Relaxed structures: P63/mmc PtSn(10-11) on F-43m GaN(100)

3 cells of PtSn(10-11) on 8 of GaN(100), with [01-1-1] along [001]; the film is strained by +2.7% and −2.6% in the plane and +0.2% along its normal. The learned potential PET-MAD placed the film on the substrate, for up to three pairs of terminations. DFT then relaxed up to 6 Å on each side of the interface, with the rest of the substrate held and the rest of the film rigid, and the same atoms of each slab alone.

The interface (72 Ga, 72 N, 24 Pt and 24 Sn atoms), relaxed in r2SCAN+rVV10:
192
Lattice="6.359 6.359 0 -6.359 6.359 0 0 0 44.8" pbc="T T F"
Ga -1.588 4.769 6.963
Ga -4.768 7.948 6.963
Ga 1.591 7.948 6.963
Ga -1.588 11.128 6.963
N -0.079 1.592 7.525
N -3.258 4.771 7.525
N 0.078 4.771 7.531
N 3.101 4.771 7.525
N -3.102 7.95 7.531
N -0.079 7.951 7.525
N 3.257 7.95 7.531
N 0.078 11.13 7.531
Ga -0.001 0.003 8.658
Ga -3.18 3.183 8.658
Ga 0.001 3.18 8.658
Ga 3.179 3.183 8.658
Ga -3.178 6.36 8.658
Ga -0.001 6.362 8.658
Ga 3.181 6.36 8.658
Ga 0.001 9.539 8.658
N -1.589 3.177 9.786
N 1.59 3.185 9.787
N -4.769 6.357 9.786
N -1.59 6.364 9.787
N 1.59 6.356 9.786
N 4.769 6.364 9.787
N -1.589 9.536 9.786
N 1.59 9.544 9.787
Ga -1.589 1.591 10.908
Ga 1.59 1.591 10.907
Ga -4.769 4.77 10.908
Ga -1.589 4.771 10.907
Ga 1.591 4.77 10.908
Ga 4.77 4.771 10.907
Ga -1.589 7.95 10.908
Ga 1.59 7.95 10.907
N 0 1.59 12.027
N -3.179 4.769 12.027
N 0 4.769 12.027
N 3.179 4.769 12.027
N -3.179 7.949 12.027
N 0 7.949 12.027
N 3.179 7.949 12.027
N 0 11.128 12.027
Ga 0 0 13.151
Ga -3.18 3.18 13.151
Ga 0 3.179 13.151
Ga 3.179 3.179 13.151
Ga -3.179 6.359 13.151
Ga 0 6.359 13.151
Ga 3.179 6.359 13.151
Ga 0 9.539 13.151
N -1.59 3.18 14.275
N 1.59 3.179 14.275
N -4.769 6.359 14.275
N -1.59 6.359 14.275
N 1.59 6.359 14.275
N 4.769 6.359 14.275
N -1.59 9.539 14.275
N 1.59 9.539 14.275
Ga -1.59 1.59 15.399
Ga 1.59 1.59 15.399
Ga -4.769 4.769 15.399
Ga -1.59 4.769 15.399
Ga 1.59 4.769 15.399
Ga 4.769 4.769 15.399
Ga -1.59 7.949 15.399
Ga 1.59 7.949 15.399
N 0 1.59 16.523
N -3.179 4.769 16.523
N 0 4.769 16.523
N 3.179 4.769 16.523
N -3.179 7.949 16.523
N 0 7.949 16.523
N 3.179 7.949 16.523
N 0 11.128 16.523
Ga 0 0 17.647
Ga -3.179 3.18 17.647
Ga 0 3.179 17.647
Ga 3.18 3.18 17.647
Ga -3.179 6.359 17.647
Ga 0 6.359 17.647
Ga 3.179 6.359 17.647
Ga 0 9.539 17.647
N -1.59 3.18 18.771
N 1.59 3.179 18.771
N -4.769 6.359 18.771
N -1.59 6.359 18.771
N 1.59 6.359 18.771
N 4.769 6.359 18.771
N -1.59 9.539 18.771
N 1.59 9.539 18.771
Ga -1.59 1.59 19.895
Ga 1.59 1.59 19.895
Ga -4.769 4.769 19.895
Ga -1.59 4.769 19.895
Ga 1.59 4.769 19.895
Ga 4.769 4.769 19.895
Ga -1.59 7.949 19.895
Ga 1.59 7.949 19.895
N 0 1.594 21.014
N -3.18 4.774 21.013
N 0 4.774 21.008
N 3.18 4.774 21.013
N -3.178 7.947 21.016
N 0 7.944 21.023
N 3.179 7.948 21.016
N 0 11.139 21.012
Ga 0 0.008 22.141
Ga -3.181 3.183 22.132
Ga 0 3.187 22.125
Ga 3.181 3.183 22.132
Ga 0 6.348 22.141
Ga -3.184 6.359 22.14
Ga 3.184 6.359 22.14
Ga 0 9.55 22.127
N -1.587 3.191 23.239
N 1.587 3.191 23.239
N -1.589 9.552 23.24
N 1.589 9.552 23.24
N -1.591 6.341 23.273
N 1.592 6.341 23.273
N -4.766 6.374 23.26
N 4.767 6.375 23.26
Ga -1.572 7.968 24.343
Ga 1.573 7.968 24.343
Ga -1.546 1.609 24.388
Ga 1.547 1.608 24.388
Ga -1.602 4.736 24.386
Ga 1.603 4.736 24.386
Ga -1.546 11.15 24.392
Ga 1.547 11.15 24.392
N -3.175 8.022 25.426
N 3.176 8.022 25.426
N 0 1.607 25.488
N -3.202 4.765 25.522
N 0.001 4.758 25.537
N 3.204 4.765 25.521
N 0.001 7.892 25.511
N 0 11.117 25.472
Ga -3.082 6.443 26.417
Ga 3.084 6.443 26.416
Ga 0.001 3.092 26.53
Ga 0 9.579 26.47
Pt -2.714 9.547 26.918
Pt 2.716 9.547 26.919
Sn 0.002 6.297 27.042
Sn -4.24 5.225 28.604
Sn 4.245 5.225 28.603
Pt -2.123 7.169 28.56
Pt 2.128 7.169 28.561
Pt 0.003 3.85 28.778
Pt 0.002 0.963 28.859
Sn -2.244 2.481 29.07
Sn 2.249 2.48 29.07
Sn 0.003 8.78 29.095
Pt 0.003 11.312 30.219
Pt -2.094 4.967 30.262
Pt 2.1 4.966 30.262
Sn -2.113 7.336 31.438
Sn 2.119 7.336 31.438
Sn 0.003 0.979 31.549
Pt -2.14 2.695 31.792
Pt 2.146 2.696 31.793
Pt 0.003 9.068 31.78
Sn -4.219 4.438 31.901
Sn 0.003 4.409 31.912
Sn 4.225 4.438 31.901
Pt -4.236 6.782 33.221
Pt 0.003 6.782 33.221
Pt 4.242 6.782 33.221
Sn -2.117 2.785 34.512
Sn 2.123 2.785 34.512
Sn 0.003 9.144 34.512
Pt -4.237 4.499 34.68
Pt 0.003 4.499 34.68
Pt 4.242 4.499 34.68
Sn -2.116 6.238 34.906
Sn 2.123 6.238 34.906
Sn 0.004 12.597 34.906
Pt 0 2.284 36.25
Pt -2.12 8.643 36.25
Pt 2.119 8.643 36.25
Sn -4.239 4.66 37.472
Sn 0.001 4.66 37.472
Sn 4.24 4.66 37.472
Pt -2.122 6.223 37.575
Pt 2.118 6.223 37.575
Pt -0.002 12.582 37.575
Sn -4.238 7.984 37.85
Sn 0.001 7.984 37.85
Sn 4.241 7.984 37.85

The strained slab of P63/mmc PtSn(10-11) alone (24 Pt and 24 Sn atoms), relaxed in r2SCAN+rVV10:
48
Lattice="6.359 6.359 0 -6.359 6.359 0 0 0 24" pbc="T T F"
Pt -1.974 9.691 6.899
Pt 1.979 9.69 6.899
Sn 0.002 5.982 7.063
Sn -4.302 5.698 7.817
Sn 4.307 5.697 7.818
Pt -2.117 7.239 8.085
Pt 2.121 7.238 8.085
Sn -2.254 2.615 8.215
Sn 2.259 2.617 8.215
Pt 0.003 1.071 8.26
Sn 0.003 8.93 8.399
Pt 0.002 3.837 8.499
Pt -2.254 5.03 9.584
Pt 2.257 5.03 9.585
Pt 0.002 11.414 9.584
Sn -2.134 7.391 10.839
Sn 2.137 7.391 10.838
Sn 0.001 1.055 10.937
Pt -2.144 2.77 11.075
Pt 2.149 2.77 11.076
Pt 0.002 9.122 11.067
Sn -4.248 4.478 11.246
Sn 0.002 4.488 11.2
Sn 4.253 4.479 11.246
Pt -4.239 6.846 12.542
Pt 0 6.846 12.542
Pt 4.239 6.846 12.542
Sn -2.12 2.849 13.833
Sn 2.12 2.849 13.833
Sn 0 9.208 13.833
Pt -4.24 4.564 14.002
Pt -0.001 4.564 14.002
Pt 4.239 4.564 14.002
Sn -2.119 6.303 14.227
Sn 2.12 6.303 14.227
Sn 0.001 12.662 14.227
Pt -0.003 2.349 15.572
Pt -2.123 8.708 15.572
Pt 2.116 8.708 15.572
Sn -4.242 4.725 16.794
Sn -0.002 4.725 16.794
Sn 4.237 4.725 16.794
Pt -2.124 6.287 16.896
Pt 2.115 6.287 16.896
Pt -0.005 12.646 16.896
Sn -4.241 8.049 17.172
Sn -0.002 8.049 17.172
Sn 4.238 8.049 17.172

The interface (72 Ga, 72 N, 24 Pt and 24 Sn atoms), relaxed in r2SCAN+rVV10:
192
Lattice="6.359 6.359 0 -6.359 6.359 0 0 0 44.8" pbc="T T F"
N -0.064 1.591 6.671
N -3.243 4.771 6.671
N 3.116 4.771 6.671
N -0.064 7.95 6.671
Ga 0.005 0.264 7.882
Ga 0.005 2.916 7.888
Ga -3.174 3.443 7.882
Ga 3.185 3.443 7.882
Ga -3.174 6.096 7.888
Ga 3.185 6.096 7.888
Ga 0.005 6.623 7.882
Ga 0.005 9.275 7.888
N -1.59 3.185 8.99
N 1.591 3.177 8.991
N -4.769 6.364 8.99
N -1.588 6.356 8.991
N 1.59 6.364 8.99
N 4.771 6.356 8.991
N -1.59 9.544 8.99
N 1.591 9.536 8.991
Ga -1.572 4.77 10.128
Ga 1.573 4.77 10.123
Ga -4.752 7.95 10.128
Ga -1.607 7.949 10.123
Ga 1.608 7.95 10.128
Ga 4.752 7.949 10.123
Ga -1.572 11.129 10.128
Ga 1.573 11.129 10.123
N -0.001 1.59 11.23
N -3.18 4.77 11.23
N 0.001 4.77 11.244
N 3.179 4.77 11.23
N -3.179 7.949 11.244
N -0.001 7.949 11.23
N 3.18 7.949 11.244
N 0.001 11.129 11.244
Ga 0 0 12.364
Ga -3.18 3.18 12.364
Ga 0 3.179 12.364
Ga 3.179 3.179 12.364
Ga -3.179 6.359 12.364
Ga 0 6.359 12.364
Ga 3.179 6.359 12.364
Ga 0 9.539 12.364
N -1.59 3.18 13.489
N 1.59 3.179 13.489
N -4.769 6.359 13.489
N -1.59 6.359 13.489
N 1.59 6.359 13.489
N 4.769 6.359 13.489
N -1.59 9.539 13.489
N 1.59 9.539 13.489
Ga -1.59 1.59 14.613
Ga 1.59 1.59 14.613
Ga -4.769 4.769 14.613
Ga -1.59 4.769 14.613
Ga 1.59 4.769 14.613
Ga 4.769 4.769 14.613
Ga -1.59 7.949 14.613
Ga 1.59 7.949 14.613
N 0 1.59 15.737
N -3.179 4.769 15.737
N 0 4.769 15.737
N 3.179 4.769 15.737
N -3.179 7.949 15.737
N 0 7.949 15.737
N 3.179 7.949 15.737
N 0 11.128 15.737
Ga 0 0 16.861
Ga -3.179 3.18 16.861
Ga 0 3.179 16.861
Ga 3.18 3.18 16.861
Ga -3.179 6.359 16.861
Ga 0 6.359 16.861
Ga 3.179 6.359 16.861
Ga 0 9.539 16.861
N -1.59 3.18 17.985
N 1.59 3.179 17.985
N -4.769 6.359 17.985
N -1.59 6.359 17.985
N 1.59 6.359 17.985
N 4.769 6.359 17.985
N -1.59 9.539 17.985
N 1.59 9.539 17.985
Ga -1.59 1.59 19.109
Ga 1.59 1.59 19.109
Ga -4.769 4.769 19.109
Ga -1.59 4.769 19.109
Ga 1.59 4.769 19.109
Ga 4.769 4.769 19.109
Ga -1.59 7.949 19.109
Ga 1.59 7.949 19.109
N 0 1.59 20.233
N -3.179 4.769 20.233
N 0 4.769 20.233
N 3.179 4.769 20.233
N -3.179 7.949 20.233
N 0 7.949 20.233
N 3.179 7.949 20.233
N 0 11.128 20.233
Ga -3.184 3.185 21.36
Ga -0.004 3.19 21.357
Ga 3.183 3.19 21.357
Ga -3.176 6.347 21.353
Ga -0.004 6.361 21.356
Ga 3.184 6.361 21.356
Ga 0.005 9.544 21.36
Ga -0.003 12.706 21.353
N -1.596 3.198 22.469
N 1.59 3.223 22.47
N -4.769 6.3 22.457
N -1.593 6.349 22.468
N 4.773 6.349 22.468
N 1.59 6.403 22.46
N -1.583 9.557 22.469
N 1.59 9.552 22.492
Ga -4.769 7.923 23.5
Ga -1.585 1.598 23.572
Ga -1.593 4.771 23.619
Ga 1.59 4.845 23.594
Ga -1.594 7.957 23.572
Ga 1.59 7.972 23.622
Ga -1.586 11.13 23.619
Ga 1.59 11.105 23.658
N 0.024 1.574 24.6
N -3.203 7.933 24.6
N -0.011 4.842 24.717
N 3.191 4.842 24.717
N -0.024 7.976 24.706
N 3.204 7.976 24.706
N -3.163 4.745 24.804
N -0.016 11.104 24.804
Ga 0.324 3.175 25.738
Ga 2.856 3.175 25.738
Ga -6.306 6.403 25.811
Ga -3.232 6.403 25.811
Ga -0.041 6.406 25.887
Ga 3.221 6.406 25.887
Ga -3.038 3.149 25.955
Ga -0.141 9.508 25.955
N -1.28 3.06 26.823
N -1.898 9.418 26.823
N -4.769 6.424 26.893
N 1.59 6.364 26.93
Pt 1.59 8.429 27.449
Pt -1.802 7.442 27.545
Pt 4.982 7.442 27.545
Sn -0.69 3.678 28.79
Pt 1.59 5.301 28.795
Sn -4.767 7.09 28.842
Sn -2.487 10.037 28.79
Sn 1.591 10.384 29.014
Pt -2.547 5.532 29.223
Pt -0.63 11.891 29.222
Sn -0.262 7.02 29.531
Sn 3.443 7.019 29.531
Pt 1.591 2.997 30.285
Pt -2.691 3.13 30.594
Pt -0.485 9.489 30.594
Sn 1.591 5.346 31.775
Sn -2.661 5.528 31.904
Sn -0.516 11.888 31.903
Pt -0.504 7.216 32.146
Pt 3.687 7.216 32.146
Pt -4.768 7.278 32.133
Sn -0.51 2.595 32.178
Sn -2.667 8.954 32.178
Sn 1.591 8.935 32.271
Pt -4.768 4.941 33.55
Pt -0.529 4.941 33.55
Pt 3.71 4.941 33.55
Sn -4.768 7.303 34.842
Sn -0.529 7.303 34.842
Sn 3.71 7.303 34.842
Pt -0.53 2.659 35.01
Pt -2.649 9.018 35.01
Pt 1.59 9.018 35.01
Sn -2.648 4.397 35.235
Sn 1.592 4.397 35.235
Sn -0.528 10.757 35.235
Pt -2.652 6.802 36.58
Pt 1.587 6.802 36.58
Pt 5.827 6.802 36.58
Sn -0.531 2.819 37.802
Sn -2.651 9.178 37.802
Sn 1.588 9.178 37.802
Pt -2.653 4.382 37.905
Pt 1.586 4.382 37.905
Pt -0.534 10.741 37.905
Sn -4.77 6.143 38.18
Sn -0.531 6.143 38.18
Sn 3.709 6.143 38.18

The interface (72 Ga, 72 N, 24 Pt and 24 Sn atoms), relaxed in r2SCAN+rVV10:
192
Lattice="6.359 6.359 0 -6.359 6.359 0 0 0 44.8" pbc="T T F"
Ga -1.588 4.769 6.675
Ga -4.768 7.948 6.675
Ga 1.591 7.948 6.675
Ga -1.588 11.128 6.675
N -0.079 1.592 7.237
N -3.258 4.771 7.237
N 0.078 4.771 7.243
N 3.101 4.771 7.237
N -3.102 7.95 7.243
N -0.079 7.951 7.237
N 3.257 7.95 7.243
N 0.078 11.13 7.243
Ga -0.001 0.003 8.369
Ga -3.18 3.183 8.369
Ga 0.001 3.18 8.369
Ga 3.179 3.183 8.369
Ga -3.178 6.36 8.369
Ga -0.001 6.362 8.369
Ga 3.181 6.36 8.369
Ga 0.001 9.539 8.369
N -1.589 3.177 9.497
N 1.59 3.185 9.498
N -4.769 6.357 9.497
N -1.59 6.364 9.498
N 1.59 6.356 9.497
N 4.769 6.364 9.498
N -1.589 9.536 9.497
N 1.59 9.544 9.498
Ga -1.589 1.591 10.62
Ga 1.59 1.591 10.619
Ga -4.769 4.77 10.62
Ga -1.589 4.771 10.619
Ga 1.591 4.77 10.62
Ga 4.77 4.771 10.619
Ga -1.589 7.95 10.62
Ga 1.59 7.95 10.619
N 0 1.59 11.738
N -3.179 4.769 11.738
N 0 4.769 11.738
N 3.179 4.769 11.738
N -3.179 7.949 11.738
N 0 7.949 11.738
N 3.179 7.949 11.738
N 0 11.128 11.738
Ga 0 0 12.862
Ga -3.18 3.18 12.862
Ga 0 3.179 12.862
Ga 3.179 3.179 12.862
Ga -3.179 6.359 12.862
Ga 0 6.359 12.862
Ga 3.179 6.359 12.862
Ga 0 9.539 12.862
N -1.59 3.18 13.986
N 1.59 3.179 13.986
N -4.769 6.359 13.986
N -1.59 6.359 13.986
N 1.59 6.359 13.986
N 4.769 6.359 13.986
N -1.59 9.539 13.986
N 1.59 9.539 13.986
Ga -1.59 1.59 15.111
Ga 1.59 1.59 15.111
Ga -4.769 4.769 15.111
Ga -1.59 4.769 15.111
Ga 1.59 4.769 15.111
Ga 4.769 4.769 15.111
Ga -1.59 7.949 15.111
Ga 1.59 7.949 15.111
N 0 1.59 16.235
N -3.179 4.769 16.235
N 0 4.769 16.235
N 3.179 4.769 16.235
N -3.179 7.949 16.235
N 0 7.949 16.235
N 3.179 7.949 16.235
N 0 11.128 16.235
Ga 0 0 17.359
Ga -3.179 3.18 17.359
Ga 0 3.179 17.359
Ga 3.18 3.18 17.359
Ga -3.179 6.359 17.359
Ga 0 6.359 17.359
Ga 3.179 6.359 17.359
Ga 0 9.539 17.359
N -1.59 3.18 18.483
N 1.59 3.179 18.483
N -4.769 6.359 18.483
N -1.59 6.359 18.483
N 1.59 6.359 18.483
N 4.769 6.359 18.483
N -1.59 9.539 18.483
N 1.59 9.539 18.483
Ga -1.59 1.59 19.607
Ga 1.59 1.59 19.607
Ga -4.769 4.769 19.607
Ga -1.59 4.769 19.607
Ga 1.59 4.769 19.607
Ga 4.769 4.769 19.607
Ga -1.59 7.949 19.607
Ga 1.59 7.949 19.607
N -0.001 1.593 20.723
N -3.18 4.76 20.733
N -0.001 4.763 20.721
N 3.18 4.764 20.733
N -3.181 7.947 20.736
N 0.001 7.947 20.721
N 3.18 7.951 20.731
N -0.001 11.124 20.724
Ga -0.015 3.179 21.845
Ga 0.007 6.354 21.833
Ga 3.179 6.361 21.847
Ga 6.348 6.36 21.835
Ga 0.013 9.533 21.84
Ga 3.173 3.177 21.856
Ga -3.183 6.347 21.851
Ga 3.183 9.534 21.867
N -1.573 6.338 22.948
N -1.579 3.169 22.992
N 1.567 3.193 22.979
N -4.793 6.346 22.953
N 1.584 6.353 22.955
N 4.771 6.375 22.963
N -1.574 9.534 22.968
N 1.581 9.516 22.98
Ga 1.555 1.576 24.047
Ga 4.762 4.789 24.049
Ga -1.573 7.914 24.045
Ga -1.603 4.758 24.116
Ga 1.577 4.798 24.091
Ga 1.652 7.929 24.124
Ga 4.709 7.958 24.148
Ga 1.61 11.103 24.096
N -3.178 4.77 25.149
N -3.187 7.99 25.116
N 3.184 4.79 25.193
N 0.026 7.866 25.217
N 3.165 7.868 25.234
N -0.016 11.136 25.219
N -0.005 1.553 25.252
N 0.004 4.793 25.278
Ga -3.289 6.318 26.074
Ga -0.14 9.503 26.154
Ga 0.097 3.157 26.26
Ga 3.278 6.389 26.383
Sn 3.186 3.242 26.589
Sn 5.984 6.348 26.763
Sn 0.107 6.372 26.848
Pt -1.283 8.661 28.14
Pt 2.874 8.244 28.236
Pt 1.259 2.971 28.39
Sn -1.548 3.621 28.4
Sn -3.555 7.114 28.43
Pt 2.066 5.651 28.461
Sn 1.03 10.076 28.498
Pt -1.238 6.145 29.274
Pt -5.804 6.253 29.347
Pt 2.767 4.041 30.745
Sn -1.393 8.612 30.823
Sn 2.813 8.57 30.798
Sn 0.666 2.192 30.873
Sn 0.756 5.708 31.047
Sn 4.82 5.666 31.04
Pt -1.427 4.038 31.056
Pt 0.694 10.438 31.077
Sn -3.514 5.72 31.166
Pt -1.461 1.677 32.417
Pt 0.73 8.047 32.427
Pt -3.522 8.123 32.453
Sn -1.415 4.093 33.734
Sn 2.825 4.093 33.734
Sn 0.705 10.452 33.734
Pt -3.535 5.803 33.919
Pt 0.704 5.803 33.919
Pt 4.944 5.803 33.919
Sn 0.705 1.155 34.115
Sn -1.415 7.514 34.115
Sn 2.825 7.514 34.115
Pt 0.702 3.532 35.391
Pt -1.418 9.891 35.391
Pt 2.821 9.891 35.391
Sn -3.536 5.903 36.705
Sn 0.703 5.902 36.705
Sn 4.943 5.902 36.705
Pt 0.7 1.255 36.825
Pt -1.419 7.614 36.825
Pt 2.82 7.614 36.825
Sn -1.417 2.9 37.176
Sn 2.822 2.9 37.176
Sn 0.703 9.259 37.176
Pt -1.419 5.267 38.123
Pt 2.821 5.267 38.123
Pt 0.701 11.626 38.123

The strained slab of P63/mmc PtSn(10-11) alone (24 Pt and 24 Sn atoms), relaxed in r2SCAN+rVV10:
48
Lattice="6.359 6.359 0 -6.359 6.359 0 0 0 24" pbc="T T F"
Sn -3.562 6.837 6.867
Sn 0.677 6.837 6.867
Sn 4.916 6.837 6.867
Pt 0.678 2.252 7.163
Sn -1.442 3.824 7.191
Sn 2.797 3.824 7.191
Pt -1.442 8.611 7.163
Pt 2.797 8.611 7.163
Sn 0.677 10.183 7.191
Pt -5.683 6.194 8.465
Pt -1.443 6.194 8.465
Pt 2.796 6.194 8.465
Sn 0.677 2.22 9.823
Sn -1.443 8.579 9.823
Sn 2.796 8.579 9.823
Pt -1.442 3.949 10.004
Pt 2.797 3.949 10.004
Pt 0.677 10.308 10.004
Sn -3.562 5.656 10.16
Sn 0.677 5.656 10.16
Sn 4.916 5.655 10.16
Pt -1.443 1.685 11.498
Pt -3.563 8.044 11.498
Pt 0.676 8.044 11.498
Sn -1.443 4.055 12.765
Sn 2.796 4.055 12.765
Sn 0.676 10.414 12.765
Pt -3.564 5.766 12.95
Pt 0.675 5.766 12.95
Pt 4.915 5.766 12.95
Sn 0.676 1.117 13.146
Sn -1.443 7.476 13.146
Sn 2.796 7.476 13.146
Pt 0.673 3.494 14.422
Pt -1.447 9.853 14.422
Pt 2.793 9.853 14.422
Sn -3.565 5.865 15.737
Sn 0.675 5.865 15.737
Sn 4.914 5.865 15.737
Pt 0.672 1.218 15.857
Pt -1.448 7.577 15.857
Pt 2.791 7.577 15.857
Sn -1.446 2.863 16.208
Sn 2.794 2.862 16.208
Sn 0.674 9.222 16.208
Pt -1.447 5.229 17.154
Pt 2.792 5.229 17.154
Pt 0.672 11.588 17.154
